Relaxed structures: CaFAt

In CaFAt, a fraction x of the F atoms was replaced by Cl. Every composition used one cell of 12 atoms with 4 of these sites, and the atoms and the lattice relaxed.

CaFAt (P4/nmm), relaxed in r2SCAN+D3(BJ)-ATM (our DFT code):
{"group": "P4/nmm", "origin": 2, "cell": {"a": 4.05, "c": 9.366}, "sites": [["At", "2c", 0.25, 0.25, 0.3189], ["Ca", "2c", 0.25, 0.25, 0.8694], ["F", "2a", 0.25, 0.75, 0]]}

Ca4ClF3At4 (I-42m), relaxed in rVV10 (our DFT code):
{"group": "I-42m", "cell": {"a": 5.929, "c": 18.789}, "sites": [["At", "8i", 0.2496, 0.2496, 0.1654], ["Ca", "8i", 0.2287, 0.2287, 0.4274], ["Cl", "2a", 0, 0, 0], ["F", "2b", 0, 0, 0.5], ["F", "4c", 0, 0.5, 0]]}

Ca4ClF3At4 (I-42m), relaxed in r2SCAN+D3(BJ) (our DFT code):
{"group": "I-42m", "cell": {"a": 5.884, "c": 18.846}, "sites": [["At", "8i", 0.2498, 0.2498, 0.1631], ["Ca", "8i", 0.2286, 0.2286, 0.4282], ["Cl", "2a", 0, 0, 0], ["F", "2b", 0, 0, 0.5], ["F", "4c", 0, 0.5, 0]]}

Ca4ClF3At4 (I-42m), relaxed in r2SCAN+D3(BJ)-ATM (our DFT code):
{"group": "I-42m", "cell": {"a": 5.89, "c": 18.942}, "sites": [["At", "8i", 0.25, 0.25, 0.1625], ["Ca", "8i", 0.2286, 0.2286, 0.4286], ["Cl", "2a", 0, 0, 0], ["F", "2b", 0, 0, 0.5], ["F", "4c", 0, 0.5, 0]]}

Ca2ClFAt2 (P-4m2), relaxed in HSE06+D3 (VASP):
{"group": "P-4m2", "cell": {"a": 4.26, "c": 9.774}, "sites": [["At", "2g", 0, 0.5, 0.6726], ["Ca", "2g", 0, 0.5, 0.1591], ["Cl", "1a", 0, 0, 0], ["F", "1b", 0.5, 0.5, 0]]}

Ca2ClFAt2 (P-4m2), relaxed in rVV10 (our DFT code):
{"group": "P-4m2", "cell": {"a": 4.289, "c": 9.477}, "sites": [["At", "2g", 0, 0.5, 0.6624], ["Ca", "2g", 0, 0.5, 0.1636], ["Cl", "1a", 0, 0, 0], ["F", "1b", 0.5, 0.5, 0]]}

Ca2ClFAt2 (P-4m2), relaxed in r2SCAN+D3(BJ) (our DFT code):
{"group": "P-4m2", "cell": {"a": 4.256, "c": 9.527}, "sites": [["At", "2g", 0, 0.5, 0.667], ["Ca", "2g", 0, 0.5, 0.1618], ["Cl", "1a", 0, 0, 0], ["F", "1b", 0.5, 0.5, 0]]}

Ca2ClFAt2 (P-4m2), relaxed in r2SCAN+D3(BJ)-ATM (our DFT code):
{"group": "P-4m2", "cell": {"a": 4.26, "c": 9.582}, "sites": [["At", "2g", 0, 0.5, 0.6684], ["Ca", "2g", 0, 0.5, 0.161], ["Cl", "1a", 0, 0, 0], ["F", "1b", 0.5, 0.5, 0]]}

Ca2ClFAt2 (P-4m2), relaxed in rev-vdW-DF2 (CP2K):
{"group": "P-4m2", "cell": {"a": 4.291, "c": 9.56}, "sites": [["At", "2g", 0, 0.5, 0.6658], ["Ca", "2g", 0, 0.5, 0.1625], ["Cl", "1a", 0, 0, 0], ["F", "1b", 0.5, 0.5, 0]]}

Ca4Cl3FAt4 (I-42m), relaxed in rVV10 (our DFT code):
{"group": "I-42m", "cell": {"a": 6.295, "c": 18.31}, "sites": [["At", "8i", 0.2474, 0.2474, 0.3274], ["Ca", "8i", 0.2266, 0.2266, 0.5857], ["Cl", "2a", 0, 0, 0], ["Cl", "4c", 0, 0.5, 0], ["F", "2b", 0, 0, 0.5]]}

Ca4Cl3FAt4 (I-42m), relaxed in r2SCAN+D3(BJ) (our DFT code):
{"group": "I-42m", "cell": {"a": 6.24, "c": 18.491}, "sites": [["At", "8i", 0.247, 0.247, 0.33], ["Ca", "8i", 0.2267, 0.2267, 0.5845], ["Cl", "2a", 0, 0, 0], ["Cl", "4c", 0, 0.5, 0], ["F", "2b", 0, 0, 0.5]]}

Ca4Cl3FAt4 (I-42m), relaxed in r2SCAN+D3(BJ)-ATM (our DFT code):
{"group": "I-42m", "cell": {"a": 6.243, "c": 18.657}, "sites": [["At", "8i", 0.2465, 0.2465, 0.331], ["Ca", "8i", 0.2263, 0.2263, 0.5837], ["Cl", "2a", 0, 0, 0], ["Cl", "4c", 0, 0.5, 0], ["F", "2b", 0, 0, 0.5]]}

CaClAt (P4/nmm), relaxed in HSE06+D3 (VASP):
{"group": "P4/nmm", "origin": 2, "cell": {"a": 4.647, "c": 8.265}, "sites": [["At", "2c", 0.25, 0.25, 0.3648], ["Ca", "2c", 0.25, 0.25, 0.7983], ["Cl", "2a", 0.25, 0.75, 0]]}

CaClAt (P4/nmm), relaxed in rVV10 (our DFT code):
{"group": "P4/nmm", "origin": 2, "cell": {"a": 4.666, "c": 8.342}, "sites": [["At", "2c", 0.25, 0.25, 0.3636], ["Ca", "2c", 0.25, 0.25, 0.8006], ["Cl", "2a", 0.25, 0.75, 0]]}

CaClAt (P4/nmm), relaxed in r2SCAN+D3(BJ) (our DFT code):
{"group": "P4/nmm", "origin": 2, "cell": {"a": 4.621, "c": 8.345}, "sites": [["At", "2c", 0.25, 0.25, 0.3617], ["Ca", "2c", 0.25, 0.25, 0.8009], ["Cl", "2a", 0.25, 0.75, 0]]}

CaClAt (P4/nmm), relaxed in r2SCAN+D3(BJ)-ATM (our DFT code):
{"group": "P4/nmm", "origin": 2, "cell": {"a": 4.625, "c": 8.372}, "sites": [["At", "2c", 0.25, 0.25, 0.3612], ["Ca", "2c", 0.25, 0.25, 0.8017], ["Cl", "2a", 0.25, 0.75, 0]]}

CaClAt (P4/nmm), relaxed in rev-vdW-DF2 (CP2K):
{"group": "P4/nmm", "origin": 2, "cell": {"a": 4.668, "c": 8.28}, "sites": [["At", "2c", 0.25, 0.25, 0.363], ["Ca", "2c", 0.25, 0.25, 0.7983], ["Cl", "2a", 0.25, 0.75, 0]]}
